Relaxed surfaces of In2SnCaN4 (Pmn21)

Miller indices refer to the conventional cell with roughly a = 7.2 Å, b = 6.2 Å, c = 5.7 Å. A slab's termination, or an adsorbate's site, needn't be the most stable one. Unless it was free, the lattice is the bulk crystal's, which may come from another functional.

A (110) slab with O added as an adsorbate (4 Ca, 8 In, 16 N, 1 O and 4 Sn atoms), relaxed in r2SCAN+rVV10 with the first 20 atoms held:
33
Lattice="5.6776 0 0 0 9.5469 0 0 0 23.6346" pbc="T T F"
Ca 2.913 2.12 6.107
N 0.639 2.161 6.357
N 3.535 0.074 6.738
In 5.589 0.277 6.871
N 0.696 5.361 7.517
In 2.752 5.368 7.743
Sn 0.046 3.442 7.841
N 3.632 3.47 7.907
N 0.79 8.719 8.443
Sn 2.849 8.85 8.468
In 0.015 6.791 8.943
N 3.545 6.936 8.863
N 0.687 2.826 9.738
In 2.855 2.628 9.799
N 3.34 0.524 10.119
Ca 0.08 0.601 10.159
Ca 2.919 6.141 10.976
N 0.501 6.217 11.016
In 0.017 4.113 11.336
N 3.526 3.915 11.396
In 2.858 9.51 12.198
N 0.709 9.391 12.272
Sn 0.012 7.484 12.59
N 3.63 7.567 12.686
N 0.774 3.295 13.23
Sn 2.861 3.324 13.299
In 5.57 1.407 13.399
N 3.516 1.396 13.611
N 0.764 6.674 14.338
In 3.05 6.569 14.479
N 3.442 4.551 14.801
Ca 0.077 4.636 15.112
O 5.411 6.842 15.358

A (110) slab with O added as an adsorbate (4 Ca, 8 In, 16 N, 1 O and 4 Sn atoms), relaxed in r2SCAN+rVV10 with the first 20 atoms held:
33
Lattice="5.6776 0 0 0 9.5469 0 0 0 23.6346" pbc="T T F"
Ca 2.913 2.12 6.107
N 0.639 2.161 6.357
N 3.535 0.074 6.738
In 5.589 0.277 6.871
N 0.696 5.361 7.517
In 2.752 5.368 7.743
Sn 0.046 3.442 7.841
N 3.632 3.47 7.907
N 0.79 8.719 8.443
Sn 2.849 8.85 8.468
In 0.015 6.791 8.943
N 3.545 6.936 8.863
N 0.687 2.826 9.738
In 2.855 2.628 9.799
N 3.34 0.524 10.119
Ca 0.08 0.601 10.159
Ca 2.919 6.141 10.976
N 0.501 6.217 11.016
In 0.017 4.113 11.336
N 3.526 3.915 11.396
In 2.846 9.525 12.171
N 0.703 9.38 12.27
Sn 0.013 7.453 12.662
N 3.646 7.633 12.656
Sn 2.832 3.237 13.218
N 0.768 3.295 13.285
In 5.577 1.384 13.412
N 3.518 1.361 13.65
N 3.686 4.824 14.17
In 2.735 6.756 14.33
N 0.692 6.788 14.44
Ca 0.022 4.767 15.114
O 3.493 5.194 15.654

A (110) slab with O added as an adsorbate (4 Ca, 8 In, 16 N, 1 O and 4 Sn atoms), relaxed in r2SCAN+rVV10 with the first 20 atoms held:
33
Lattice="5.6776 0 0 0 9.5469 0 0 0 23.6346" pbc="T T F"
Ca 2.913 2.12 6.107
N 0.639 2.161 6.357
N 3.535 0.074 6.738
In 5.589 0.277 6.871
N 0.696 5.361 7.517
In 2.752 5.368 7.743
Sn 0.046 3.442 7.841
N 3.632 3.47 7.907
N 0.79 8.719 8.443
Sn 2.849 8.85 8.468
In 0.015 6.791 8.943
N 3.545 6.936 8.863
N 0.687 2.826 9.738
In 2.855 2.628 9.799
N 3.34 0.524 10.119
Ca 0.08 0.601 10.159
Ca 2.919 6.141 10.976
N 0.501 6.217 11.016
In 0.017 4.113 11.336
N 3.526 3.915 11.396
In 2.857 9.469 12.144
N 0.682 9.366 12.243
Sn 0.011 7.452 12.658
N 3.626 7.574 12.685
N 0.768 3.285 13.217
Sn 2.864 3.402 13.3
In 0.243 1.273 13.715
N 3.406 1.385 13.684
In 2.731 6.548 14.301
N 0.673 6.689 14.4
O 2.413 0.989 14.643
N 3.468 4.651 14.787
Ca 0.066 4.633 15.032

A (110) slab with O added as an adsorbate (4 Ca, 8 In, 16 N, 1 O and 4 Sn atoms), relaxed in r2SCAN+rVV10 with the first 20 atoms held:
33
Lattice="5.6776 0 0 0 9.5469 0 0 0 23.6346" pbc="T T F"
Ca 2.913 2.12 6.107
N 0.639 2.161 6.357
N 3.535 0.074 6.738
In 5.589 0.277 6.871
N 0.696 5.361 7.517
In 2.752 5.368 7.743
Sn 0.046 3.442 7.841
N 3.632 3.47 7.907
N 0.79 8.719 8.443
Sn 2.849 8.85 8.468
In 0.015 6.791 8.943
N 3.545 6.936 8.863
N 0.687 2.826 9.738
In 2.855 2.628 9.799
N 3.34 0.524 10.119
Ca 0.08 0.601 10.159
Ca 2.919 6.141 10.976
N 0.501 6.217 11.016
In 0.017 4.113 11.336
N 3.526 3.915 11.396
N 0.723 9.314 12.234
In 2.852 9.505 12.169
Sn 0.015 7.415 12.666
N 3.641 7.582 12.665
N 0.949 3.217 13.176
Sn 3.025 3.3 13.336
In 5.58 1.116 13.554
N 3.542 1.351 13.602
In 2.745 6.511 14.248
N 0.712 6.787 14.445
O 0.664 2.704 14.616
N 3.532 4.66 14.758
Ca 0.081 4.738 15.16

A (110) slab with S added as an adsorbate (4 Ca, 8 In, 16 N, 1 S and 4 Sn atoms), relaxed in r2SCAN+rVV10 with the first 20 atoms held:
33
Lattice="5.6776 0 0 0 9.5469 0 0 0 23.6346" pbc="T T F"
Ca 2.913 2.12 6.107
N 0.639 2.161 6.357
N 3.535 0.074 6.738
In 5.589 0.277 6.871
N 0.696 5.361 7.517
In 2.752 5.368 7.743
Sn 0.046 3.442 7.841
N 3.632 3.47 7.907
N 0.79 8.719 8.443
Sn 2.849 8.85 8.468
In 0.015 6.791 8.943
N 3.545 6.936 8.863
N 0.687 2.826 9.738
In 2.855 2.628 9.799
N 3.34 0.524 10.119
Ca 0.08 0.601 10.159
Ca 2.919 6.141 10.976
N 0.501 6.217 11.016
In 0.017 4.113 11.336
N 3.526 3.915 11.396
In 2.863 9.529 12.198
N 0.711 9.406 12.279
Sn 0.006 7.5 12.571
N 3.626 7.58 12.641
N 0.769 3.311 13.253
Sn 2.864 3.345 13.298
In 5.572 1.405 13.434
N 3.513 1.418 13.616
N 0.772 6.782 14.376
In 3.044 6.672 14.501
N 3.467 4.639 14.728
Ca 0.068 4.668 15.093
S 5.38 7.401 15.681

A (110) slab with S added as an adsorbate (4 Ca, 8 In, 16 N, 1 S and 4 Sn atoms), relaxed in r2SCAN+rVV10 with the first 20 atoms held:
33
Lattice="5.6776 0 0 0 9.5469 0 0 0 23.6346" pbc="T T F"
Ca 2.913 2.12 6.107
N 0.639 2.161 6.357
N 3.535 0.074 6.738
In 5.589 0.277 6.871
N 0.696 5.361 7.517
In 2.752 5.368 7.743
Sn 0.046 3.442 7.841
N 3.632 3.47 7.907
N 0.79 8.719 8.443
Sn 2.849 8.85 8.468
In 0.015 6.791 8.943
N 3.545 6.936 8.863
N 0.687 2.826 9.738
In 2.855 2.628 9.799
N 3.34 0.524 10.119
Ca 0.08 0.601 10.159
Ca 2.919 6.141 10.976
N 0.501 6.217 11.016
In 0.017 4.113 11.336
N 3.526 3.915 11.396
In 2.856 9.526 12.2
N 0.709 9.401 12.279
Sn 5.635 7.518 12.542
N 3.568 7.573 12.617
N 0.824 3.317 13.246
Sn 2.923 3.337 13.31
In 5.61 1.418 13.435
N 3.554 1.403 13.603
In 3.355 6.636 14.546
N 0.058 6.801 14.474
N 3.549 4.565 14.786
Ca 0.206 4.628 15.116
S 1.207 7.43 15.639

A (110) slab with S added as an adsorbate (4 Ca, 8 In, 16 N, 1 S and 4 Sn atoms), relaxed in r2SCAN+rVV10 with the first 20 atoms held:
33
Lattice="5.6776 0 0 0 9.5469 0 0 0 23.6346" pbc="T T F"
Ca 2.913 2.12 6.107
N 0.639 2.161 6.357
N 3.535 0.074 6.738
In 5.589 0.277 6.871
N 0.696 5.361 7.517
In 2.752 5.368 7.743
Sn 0.046 3.442 7.841
N 3.632 3.47 7.907
N 0.79 8.719 8.443
Sn 2.849 8.85 8.468
In 0.015 6.791 8.943
N 3.545 6.936 8.863
N 0.687 2.826 9.738
In 2.855 2.628 9.799
N 3.34 0.524 10.119
Ca 0.08 0.601 10.159
Ca 2.919 6.141 10.976
N 0.501 6.217 11.016
In 0.017 4.113 11.336
N 3.526 3.915 11.396
In 2.845 9.497 12.177
N 0.698 9.371 12.27
Sn 0.008 7.445 12.657
N 3.631 7.588 12.689
Sn 2.841 3.232 13.219
N 0.773 3.293 13.277
In 5.584 1.38 13.417
N 3.524 1.353 13.623
N 3.626 4.694 14.411
N 0.68 6.714 14.392
In 2.735 6.698 14.369
Ca 0.145 4.702 15.192
S 3.125 4.862 16.169

A (110) slab with S added as an adsorbate (4 Ca, 8 In, 16 N, 1 S and 4 Sn atoms), relaxed in r2SCAN+rVV10 with the first 20 atoms held:
33
Lattice="5.6776 0 0 0 9.5469 0 0 0 23.6346" pbc="T T F"
Ca 2.913 2.12 6.107
N 0.639 2.161 6.357
N 3.535 0.074 6.738
In 5.589 0.277 6.871
N 0.696 5.361 7.517
In 2.752 5.368 7.743
Sn 0.046 3.442 7.841
N 3.632 3.47 7.907
N 0.79 8.719 8.443
Sn 2.849 8.85 8.468
In 0.015 6.791 8.943
N 3.545 6.936 8.863
N 0.687 2.826 9.738
In 2.855 2.628 9.799
N 3.34 0.524 10.119
Ca 0.08 0.601 10.159
Ca 2.919 6.141 10.976
N 0.501 6.217 11.016
In 0.017 4.113 11.336
N 3.526 3.915 11.396
In 2.85 9.48 12.143
N 0.68 9.373 12.234
Sn 0.016 7.454 12.653
N 3.632 7.589 12.675
N 0.771 3.261 13.197
Sn 2.86 3.401 13.294
In 0.188 1.263 13.72
N 3.522 1.396 13.7
In 2.741 6.572 14.301
N 0.679 6.667 14.382
N 3.49 4.663 14.751
Ca 0.085 4.618 15.027
S 2.459 0.875 15.078

A (110) slab (4 Ca, 8 In, 16 N and 4 Sn atoms), relaxed in r2SCAN+rVV10 with the first 20 atoms held:
32
Lattice="5.6776 0 0 0 9.5469 0 0 0 23.6346" pbc="T T F"
Ca 2.913 2.12 6.107
N 0.639 2.161 6.357
N 3.535 0.074 6.738
In 5.589 0.277 6.871
N 0.696 5.361 7.517
In 2.752 5.368 7.743
Sn 0.046 3.442 7.841
N 3.632 3.47 7.907
N 0.79 8.719 8.443
Sn 2.849 8.85 8.468
In 0.015 6.791 8.943
N 3.545 6.936 8.863
N 0.687 2.826 9.738
In 2.855 2.628 9.799
N 3.34 0.524 10.119
Ca 0.08 0.601 10.159
Ca 2.919 6.141 10.976
N 0.501 6.217 11.016
In 0.017 4.113 11.336
N 3.526 3.915 11.396
In 2.854 9.496 12.191
N 0.706 9.352 12.271
Sn 0.01 7.438 12.666
N 3.629 7.569 12.692
N 0.793 3.27 13.228
Sn 2.884 3.299 13.293
In 5.59 1.373 13.389
N 3.534 1.38 13.617
In 2.75 6.463 14.263
N 0.696 6.667 14.395
N 3.478 4.58 14.776
Ca 0.073 4.621 15.026

A (110) slab (4 Ca, 8 In, 16 N and 4 Sn atoms), relaxed in HSE06+D4 with the first 20 atoms held:
32
Lattice="5.6776 0 0 0 9.5469 0 0 0 23.6346" pbc="T T F"
Ca 2.913 2.12 6.107
N 0.639 2.161 6.357
N 3.535 0.074 6.738
In 5.589 0.277 6.871
N 0.696 5.361 7.517
In 2.752 5.368 7.743
Sn 0.046 3.442 7.841
N 3.632 3.47 7.907
N 0.79 8.719 8.443
Sn 2.849 8.85 8.468
In 0.015 6.791 8.943
N 3.545 6.936 8.863
N 0.687 2.826 9.738
In 2.855 2.628 9.799
N 3.34 0.524 10.119
Ca 0.08 0.601 10.159
Ca 2.919 6.141 10.976
N 0.501 6.217 11.016
In 0.017 4.113 11.336
N 3.526 3.915 11.396
In 2.848 9.493 12.175
N 0.708 9.352 12.259
Sn 0.006 7.447 12.641
N 3.633 7.576 12.67
N 0.797 3.256 13.207
Sn 2.879 3.292 13.271
In 5.586 1.375 13.351
N 3.543 1.385 13.574
In 2.743 6.462 14.217
N 0.703 6.676 14.355
N 3.468 4.59 14.729
Ca 0.058 4.637 14.967

A (110) slab with O added as an adsorbate (4 Ca, 8 In, 16 N, 1 O and 4 Sn atoms), relaxed in HSE06+D4 with the first 20 atoms held:
33
Lattice="5.6776 0 0 0 9.5469 0 0 0 23.6346" pbc="T T F"
Ca 2.913 2.12 6.107
N 0.639 2.161 6.357
N 3.535 0.074 6.738
In 5.589 0.277 6.871
N 0.696 5.361 7.517
In 2.752 5.368 7.743
Sn 0.046 3.442 7.841
N 3.632 3.47 7.907
N 0.79 8.719 8.443
Sn 2.849 8.85 8.468
In 0.015 6.791 8.943
N 3.545 6.936 8.863
N 0.687 2.826 9.738
In 2.855 2.628 9.799
N 3.34 0.524 10.119
Ca 0.08 0.601 10.159
Ca 2.919 6.141 10.976
N 0.501 6.217 11.016
In 0.017 4.113 11.336
N 3.526 3.915 11.396
In 2.851 9.503 12.182
N 0.711 9.383 12.259
Sn 0.007 7.487 12.568
N 3.635 7.572 12.671
N 0.784 3.274 13.204
Sn 2.86 3.309 13.274
In 5.571 1.403 13.361
N 3.533 1.397 13.559
N 0.786 6.695 14.292
In 3.008 6.542 14.409
N 3.438 4.554 14.748
Ca 0.063 4.66 15.048
O 5.46 6.834 15.32
